Relaxed crystal structures

ZnGeO3 (R3c), relaxed in HSE06:
{"group": "R3c", "cell": {"a": 5.012, "c": 13.048}, "sites": [["Zn", "6a", 0, 0, 0.286], ["Ge", "6a", 0, 0, 0.0094], ["O", "18b", 0.0553, 0.3445, 0.0825]]}

InGaO3 (R-3), relaxed in HSE06:
{"group": "R-3", "cell": {"a": 5.217, "c": 14.108}, "sites": [["In", "6c", 0, 0, 0.3616], ["Ga", "6c", 0, 0, 0.1495], ["O", "18f", 0.3108, 0.0232, 0.2451]]}

InGaO3 (C2/m), relaxed in HSE06:
{"group": "C2/m", "cell": {"a": 13.008, "b": 3.223, "c": 6.019, "beta": 101.92}, "sites": [["Ga", "4i", 0.0903, 0, 0.7928], ["In", "4i", 0.347, 0, 0.6872], ["O", "4i", 0.157, 0, 0.091], ["O", "4i", 0.1715, 0, 0.5703], ["O", "4i", 0.9836, 0.5, 0.2534]]}

InGaO3 (Pna21), relaxed in HSE06:
{"group": "Pna2_1", "cell": {"a": 5.282, "b": 9.198, "c": 9.793}, "sites": [["In", "4a", 0.7058, 0.8432, 0.0141], ["In", "4a", 0.6984, 0.4511, 1], ["Ga", "4a", 0.2194, 0.3522, 0.7892], ["Ga", "4a", 0.8304, 0.6555, 0.7091], ["O", "4a", 0.3576, 0.8444, 0.8966], ["O", "4a", 0.0046, 0.4962, 0.6422], ["O", "4a", 0.5061, 0.6831, 0.6451], ["O", "4a", 0.5642, 0.6608, 0.1278], ["O", "4a", 0.8935, 0.315, 0.8622], ["O", "4a", 0.3646, 0.4949, 0.8956]]}

InGaO3 (R3c), relaxed in HSE06:
{"group": "R3c", "cell": {"a": 5.242, "c": 13.823}, "sites": [["In", "6a", 0, 0, 0.29], ["Ga", "6a", 0, 0, 0.0069], ["O", "18b", 0.0539, 0.3506, 0.0723]]}

CdGeO3 (P-31c), relaxed in HSE06:
{"group": "P-31c", "cell": {"a": 5.098, "c": 10.101}, "sites": [["Cd", "4f", "1/3", "2/3", 0.9457], ["Ge", "2a", 0, 0, 0.25], ["Ge", "2c", "1/3", "2/3", 0.25], ["O", "12i", 0.2803, 0.3375, 0.1444]]}

CdGeO3 (C2/c), relaxed in HSE06:
{"group": "C2/c", "cell": {"a": 10.247, "b": 9.754, "c": 5.406, "beta": 102.84}, "sites": [["Cd", "4e", 0, 0.9028, 0.25], ["Cd", "4e", 0, 0.2857, 0.25], ["Ge", "8f", 0.2954, 0.0883, 0.2255], ["O", "8f", 0.1218, 0.0927, 0.1523], ["O", "8f", 0.3769, 0.2306, 0.3696], ["O", "8f", 0.3511, 0.052, 0.9396]]}
